Relaxed structures: InAs0.6875P0.3125/GaAs0.25Sb0.75 on AlP0.0625Sb0.9375(001)

Each layer is strained to the substrate's lattice, and an alloy is one quasirandom cell.

Bulk InAs0.6875P0.3125, strained in its (001) plane (11 As, 16 In and 5 P atoms), relaxed in r2SCAN+rVV10:
32
Lattice="8.6564 0 0 0 8.6564 0 0 0 11.8173" pbc="T T T"
In 4.332 4.331 0.664
In 8.654 4.372 0.699
In 8.608 8.613 0.724
In 4.376 8.653 0.689
As 2.173 4.335 2.178
As 6.484 4.334 2.183
As 2.172 8.65 2.172
P 6.484 8.649 2.174
In 6.492 2.119 3.632
In 6.486 6.536 3.642
In 2.164 2.167 3.679
In 2.169 6.49 3.689
As 4.344 2.167 5.169
As 8.64 2.167 5.17
As 4.344 6.49 5.17
As 8.64 6.49 5.171
In 8.654 0.001 6.672
In 4.377 4.334 6.688
In 8.606 4.328 6.698
In 4.331 8.651 6.661
As 2.17 4.337 8.158
P 6.485 4.337 8.164
As 2.171 8.648 8.164
As 6.486 8.649 8.169
In 6.45 2.208 9.606
In 6.489 6.45 9.641
In 2.209 2.161 9.651
In 2.167 6.495 9.686
P 4.344 2.163 11.083
As 8.643 2.162 11.079
P 4.343 6.493 11.078
P 8.642 6.494 11.074

Bulk GaAs0.25Sb0.75, strained in its (001) plane (4 As, 16 Ga and 12 Sb atoms), relaxed in r2SCAN+rVV10:
32
Lattice="8.6564 0 0 0 8.6564 0 0 0 11.7591" pbc="T T T"
Ga 0.091 0.102 0.737
Ga 0.006 4.22 0.656
Ga 4.322 4.208 0.691
Ga 4.23 0.117 0.758
As 2.143 0.062 2.177
Sb 6.506 0.052 2.175
Sb 2.145 4.291 2.184
Sb 6.512 4.274 2.181
Ga 2.153 6.602 3.547
Ga 6.496 6.497 3.619
Ga 2.074 2.078 3.669
Ga 6.596 2.156 3.753
As 0.022 2.143 5.12
Sb 4.318 2.148 5.116
Sb 0.012 6.511 5.119
Sb 4.311 6.511 5.112
Ga 0.016 4.214 6.536
Ga 4.329 0.017 6.639
Ga 0.002 0.112 6.564
Ga 4.315 4.311 6.615
Sb 2.15 0.044 8.112
Sb 6.508 0.044 8.112
Sb 2.148 4.278 8.108
Sb 6.508 4.282 8.11
Ga 2.147 6.488 9.532
Ga 6.509 6.506 9.559
Ga 6.49 2.145 9.725
Ga 2.165 2.161 9.705
As 0.018 2.145 11.047
As 4.308 2.149 11.055
Sb 0.017 6.504 11.058
Sb 4.31 6.502 11.055

A superlattice of the two layers (24 As, 24 Ga, 24 In, 6 P and 18 Sb atoms), relaxed in r2SCAN:
96
Lattice="8.6564 0 0 0 8.6564 0 0 0 35.3752" pbc="T T T"
In 0.028 4.251 0.592
In 8.617 0.068 0.694
In 4.301 4.338 0.692
In 4.377 8.652 0.798
As 6.52 4.32 2.125
As 2.141 0.01 2.209
P 6.524 0.013 2.197
As 2.136 4.317 2.18
In 6.497 2.141 3.644
In 6.529 6.52 3.615
In 2.162 2.175 3.715
In 2.132 6.481 3.687
As 4.351 6.483 5.117
As 4.351 2.174 5.177
As 8.636 2.174 5.191
As 8.636 6.483 5.197
In 4.335 8.635 6.64
In 8.652 0.003 6.681
In 4.379 4.35 6.676
In 8.605 4.326 6.717
As 2.177 4.339 8.154
P 6.478 4.339 8.159
As 2.179 8.645 8.16
As 6.479 8.646 8.162
In 2.212 2.165 9.648
In 6.447 2.209 9.595
In 6.487 6.449 9.63
In 2.168 6.491 9.683
P 4.35 2.169 11.075
As 8.637 2.169 11.073
P 4.348 6.486 11.066
P 8.635 6.486 11.061
In 4.348 4.332 12.481
In 8.636 4.377 12.525
In 8.598 8.606 12.517
In 4.384 8.651 12.474
As 2.177 8.64 13.931
As 2.178 4.344 13.97
As 6.477 4.341 14.041
P 6.476 8.641 13.971
In 6.489 2.089 15.447
In 2.163 2.153 15.422
In 2.191 6.505 15.47
In 6.465 6.566 15.489
As 0.015 2.134 16.952
As 4.308 2.134 16.964
As 0.015 6.523 16.956
As 4.312 6.519 17.039
Ga 0.001 4.331 18.199
Ga 4.325 4.295 18.262
Ga 0.09 8.653 18.299
Ga 4.228 0.029 18.35
As 2.135 0.017 19.744
Sb 6.511 0.012 19.742
Sb 2.136 4.32 19.733
Sb 6.518 4.312 19.736
Ga 2.149 6.593 21.135
Ga 2.07 2.076 21.188
Ga 6.498 6.494 21.214
Ga 6.604 2.156 21.265
Sb 4.322 2.148 22.636
As 0.021 2.143 22.652
Sb 0.013 6.506 22.698
Sb 4.308 6.506 22.685
Ga 0.001 0.12 24.112
Ga 0.016 4.203 24.085
Ga 4.328 0.028 24.178
Ga 4.314 4.297 24.158
Sb 2.15 4.273 25.648
Sb 6.506 0.049 25.654
Sb 2.151 0.05 25.653
Sb 6.507 4.279 25.65
Ga 2.148 6.488 27.067
Ga 6.511 6.505 27.097
Ga 2.164 2.164 27.244
Ga 6.488 2.149 27.262
As 0.018 2.152 28.578
As 4.306 2.153 28.584
Sb 0.02 6.501 28.593
Sb 4.31 6.501 28.589
Ga 0.089 0.11 30.016
Ga 4.231 0.125 30.039
Ga 0.009 4.216 29.96
Ga 4.318 4.204 29.983
As 2.143 0.075 31.446
Sb 6.505 0.06 31.45
Sb 2.148 4.289 31.488
Sb 6.507 4.266 31.469
Ga 2.159 6.627 32.813
Ga 6.486 6.502 32.879
Ga 2.075 2.065 32.975
Ga 6.599 2.149 33.051
Sb 0.01 6.528 34.347
As 0.022 2.122 34.409
Sb 4.321 2.126 34.413
Sb 4.31 6.537 34.359
